Relaxed structures: Pnma MoO3(100) on Pnma YCuS2(100)

5 cells of MoO3(100) on 3 of YCuS2(100), with [001] along [010]; the film is strained by +1.4% and +0.7% in the plane and −0.8% along its normal. The learned potential PET-MAD placed the film on the substrate, for up to three pairs of terminations. DFT then relaxed up to 6 Å on each side of the interface, with the rest of the substrate held and the rest of the film rigid, and the same atoms of each slab alone.

The interface (18 Cu, 30 Mo, 90 O, 36 S and 18 Y atoms), relaxed in r2SCAN+rVV10:
192
Lattice="3.9301 0 0 0 18.6875 0 0 0 53.76" pbc="T T F"
S 2.951 4.713 6.937
S 2.951 10.943 6.937
S 2.951 17.172 6.937
Y 0.985 6.043 7.993
Y 0.985 12.272 7.993
Y 0.985 18.501 7.993
Cu 2.96 3.857 9.041
Cu 2.96 10.087 9.041
Cu 2.96 16.316 9.041
S 2.947 1.51 9.144
S 2.947 7.739 9.144
S 2.947 13.968 9.144
Cu 0.983 2.311 10.268
S 0.985 4.642 10.254
Cu 0.983 8.54 10.268
S 0.985 10.871 10.254
Cu 0.983 14.769 10.268
S 0.985 17.1 10.254
Y 2.949 6.207 11.477
Y 2.949 12.437 11.477
Y 2.949 18.666 11.477
S 0.983 1.491 12.41
S 0.983 7.721 12.41
S 0.983 13.95 12.41
S 2.948 4.606 13.641
S 2.948 10.835 13.641
S 2.948 17.064 13.641
Y 0.983 3.086 14.581
Y 0.983 9.316 14.581
Y 0.983 15.545 14.581
Cu 2.948 5.463 15.757
Cu 2.948 11.692 15.757
Cu 2.948 17.921 15.757
S 2.948 1.57 15.861
S 2.948 7.799 15.861
S 2.948 14.028 15.861
S 0.983 4.659 16.889
S 0.983 10.888 16.889
S 0.983 17.117 16.889
Cu 0.983 0.766 16.993
Cu 0.983 6.995 16.993
Cu 0.983 13.224 16.993
Y 2.948 3.143 18.168
Y 2.948 9.372 18.168
Y 2.948 15.601 18.168
S 0.983 1.623 19.109
S 0.983 7.852 19.109
S 0.983 14.082 19.109
S 2.948 4.738 20.34
S 2.948 10.967 20.34
S 2.948 17.196 20.34
Y 0.98 0.048 21.288
Y 0.983 6.252 21.296
Y 0.984 12.461 21.27
Cu 2.942 16.342 22.431
Cu 2.946 3.92 22.508
S 2.948 7.848 22.461
Cu 2.952 10.186 22.502
S 2.947 14.001 22.454
S 2.94 1.576 22.556
Cu 0.982 14.802 23.348
Cu 0.983 8.686 23.556
S 0.991 11.014 23.645
S 0.973 17.136 23.559
Cu 0.975 2.394 23.749
S 0.982 4.736 23.667
Y 2.95 6.486 24.903
Y 2.932 18.657 24.896
Y 2.965 12.51 25.16
S 0.996 14.239 25.48
S 0.981 8.02 25.689
S 0.962 1.408 25.767
O 2.983 10.739 26.968
O 2.931 17.638 27.012
O 2.912 3.094 27.18
O 2.945 6.078 27.15
O 2.963 13.447 27.258
Mo 2.91 10.254 28.612
Mo 2.733 17.66 28.726
Mo 2.726 2.756 28.801
Mo 2.729 6.442 28.82
O 1.053 10.171 28.781
Mo 2.813 13.884 28.893
O 1.005 17.689 28.873
O 0.99 2.697 28.991
O 0.998 6.41 28.963
O 1.022 13.98 29.009
O 2.999 8.283 29.08
O 3.017 0.831 29.205
O 3.006 15.85 29.246
O 3.004 4.573 29.422
O 2.969 12.023 29.396
O 3.061 6.464 31.031
O 3.073 10.146 31.041
O 3.051 17.669 31.028
O 3.067 2.695 31.098
O 3.071 13.925 31.076
O 1.149 0.825 31.375
O 1.165 4.588 31.412
O 1.149 8.304 31.364
O 1.153 12.026 31.399
O 1.143 15.816 31.381
Mo 3.349 0.835 31.582
Mo 3.371 4.571 31.584
Mo 3.346 8.321 31.583
Mo 3.357 12.011 31.581
Mo 3.342 15.804 31.581
O 3.159 0.834 33.242
O 3.159 4.572 33.242
O 3.159 8.309 33.242
O 3.159 12.046 33.242
O 3.159 15.784 33.242
O 1.192 2.702 33.827
O 1.192 6.44 33.827
O 1.192 10.177 33.827
O 1.192 13.915 33.827
O 1.192 17.652 33.827
Mo 1.366 2.694 35.493
Mo 1.366 6.432 35.493
Mo 1.366 10.169 35.493
Mo 1.366 13.907 35.493
Mo 1.366 17.644 35.493
O 3.093 2.643 35.71
O 3.093 6.38 35.71
O 3.093 10.118 35.71
O 3.093 13.855 35.71
O 3.093 17.593 35.71
O 1.073 0.806 36.008
O 1.073 4.544 36.008
O 1.073 8.281 36.008
O 1.073 12.019 36.008
O 1.073 15.756 36.008
O 1.072 2.68 37.812
O 1.072 6.417 37.812
O 1.072 10.155 37.812
O 1.072 13.892 37.812
O 1.072 17.63 37.812
O 2.977 0.84 38.114
O 2.977 4.577 38.114
O 2.977 8.315 38.114
O 2.977 12.052 38.114
O 2.977 15.79 38.114
Mo 0.775 0.803 38.328
Mo 0.775 4.541 38.328
Mo 0.775 8.278 38.328
Mo 0.775 12.016 38.328
Mo 0.775 15.753 38.328
O 0.949 0.799 39.995
O 0.949 4.536 39.995
O 0.949 8.274 39.995
O 0.949 12.011 39.995
O 0.949 15.749 39.995
O 2.914 2.664 40.581
O 2.914 6.401 40.581
O 2.914 10.139 40.581
O 2.914 13.876 40.581
O 2.914 17.614 40.581
Mo 2.738 2.664 42.244
Mo 2.738 6.402 42.244
Mo 2.738 10.139 42.244
Mo 2.738 13.876 42.244
Mo 2.738 17.614 42.244
O 1.01 2.667 42.458
O 1.01 6.404 42.458
O 1.01 10.142 42.458
O 1.01 13.879 42.458
O 1.01 17.617 42.458
O 3.028 0.798 42.748
O 3.028 4.535 42.748
O 3.028 8.273 42.748
O 3.028 12.01 42.748
O 3.028 15.748 42.748
O 3.046 2.667 44.568
O 3.046 6.405 44.568
O 3.046 10.142 44.568
O 3.046 13.88 44.568
O 3.046 17.617 44.568
O 1.142 0.799 44.884
O 1.142 4.537 44.884
O 1.142 8.274 44.884
O 1.142 12.011 44.884
O 1.142 15.749 44.884
Mo 3.338 0.803 45.085
Mo 3.338 4.54 45.085
Mo 3.338 8.278 45.085
Mo 3.338 12.015 45.085
Mo 3.338 15.753 45.085
O 3.148 0.799 46.739
O 3.148 4.537 46.739
O 3.148 8.274 46.739
O 3.148 12.012 46.739
O 3.148 15.749 46.739

The strained slab of Pnma MoO3(100) alone (30 Mo and 90 O atoms), relaxed in r2SCAN+rVV10:
120
Lattice="3.9301 0 0 0 18.6875 0 0 0 33.6" pbc="T T F"
O 2.885 2.622 7.048
O 2.886 6.359 7.048
O 2.886 10.097 7.048
O 2.886 13.834 7.048
O 2.885 17.572 7.048
Mo 2.7 2.622 8.703
Mo 2.7 6.359 8.703
Mo 2.7 10.097 8.703
Mo 2.7 13.834 8.703
Mo 2.7 17.572 8.703
O 0.967 2.624 8.907
O 0.967 6.361 8.907
O 0.967 10.099 8.907
O 0.967 13.836 8.907
O 0.967 17.574 8.907
O 2.994 0.755 9.212
O 2.994 4.493 9.212
O 2.994 8.23 9.212
O 2.994 11.968 9.212
O 2.994 15.705 9.212
O 3.031 2.621 11.024
O 3.032 6.359 11.024
O 3.032 10.097 11.024
O 3.032 13.834 11.024
O 3.032 17.571 11.024
O 1.125 0.753 11.323
O 1.125 4.49 11.323
O 1.125 8.228 11.323
O 1.125 11.966 11.323
O 1.125 15.703 11.323
Mo 3.327 0.752 11.529
Mo 3.327 4.489 11.529
Mo 3.327 8.227 11.529
Mo 3.328 11.965 11.529
Mo 3.328 15.702 11.529
O 3.142 0.752 13.189
O 3.142 4.489 13.189
O 3.142 8.227 13.189
O 3.142 11.964 13.189
O 3.142 15.702 13.189
O 1.175 2.62 13.774
O 1.175 6.358 13.774
O 1.175 10.095 13.774
O 1.175 13.833 13.774
O 1.175 17.57 13.774
Mo 1.349 2.612 15.441
Mo 1.349 6.35 15.441
Mo 1.349 10.087 15.441
Mo 1.349 13.825 15.441
Mo 1.349 17.562 15.441
O 3.076 2.561 15.657
O 3.076 6.298 15.657
O 3.076 10.036 15.657
O 3.076 13.773 15.657
O 3.076 17.511 15.657
O 1.056 0.724 15.955
O 1.056 4.462 15.955
O 1.056 8.199 15.955
O 1.056 11.937 15.955
O 1.056 15.674 15.955
O 1.055 2.598 17.76
O 1.055 6.335 17.76
O 1.055 10.073 17.76
O 1.055 13.81 17.76
O 1.055 17.548 17.76
O 2.96 0.758 18.061
O 2.96 4.495 18.061
O 2.96 8.233 18.061
O 2.96 11.97 18.061
O 2.96 15.708 18.061
Mo 0.758 0.721 18.275
Mo 0.758 4.459 18.275
Mo 0.758 8.196 18.275
Mo 0.758 11.934 18.275
Mo 0.758 15.671 18.275
O 0.932 0.717 19.942
O 0.932 4.454 19.942
O 0.932 8.192 19.942
O 0.932 11.929 19.942
O 0.932 15.667 19.942
O 2.897 2.582 20.529
O 2.897 6.319 20.529
O 2.897 10.057 20.529
O 2.897 13.794 20.529
O 2.897 17.532 20.529
Mo 2.721 2.582 22.192
Mo 2.721 6.319 22.192
Mo 2.721 10.057 22.192
Mo 2.721 13.794 22.192
Mo 2.721 17.532 22.192
O 0.993 2.585 22.405
O 0.993 6.322 22.405
O 0.993 10.06 22.405
O 0.993 13.797 22.405
O 0.993 17.535 22.405
O 3.011 0.716 22.696
O 3.011 4.453 22.696
O 3.011 8.191 22.696
O 3.011 11.928 22.696
O 3.011 15.666 22.696
O 3.029 2.585 24.515
O 3.029 6.323 24.515
O 3.029 10.06 24.515
O 3.029 13.798 24.515
O 3.029 17.535 24.515
O 1.125 0.717 24.832
O 1.125 4.455 24.832
O 1.125 8.192 24.832
O 1.125 11.93 24.832
O 1.125 15.667 24.832
Mo 3.321 0.721 25.032
Mo 3.321 4.458 25.032
Mo 3.321 8.196 25.032
Mo 3.321 11.933 25.032
Mo 3.321 15.671 25.032
O 3.131 0.717 26.687
O 3.131 4.455 26.687
O 3.131 8.192 26.687
O 3.131 11.93 26.687
O 3.131 15.667 26.687
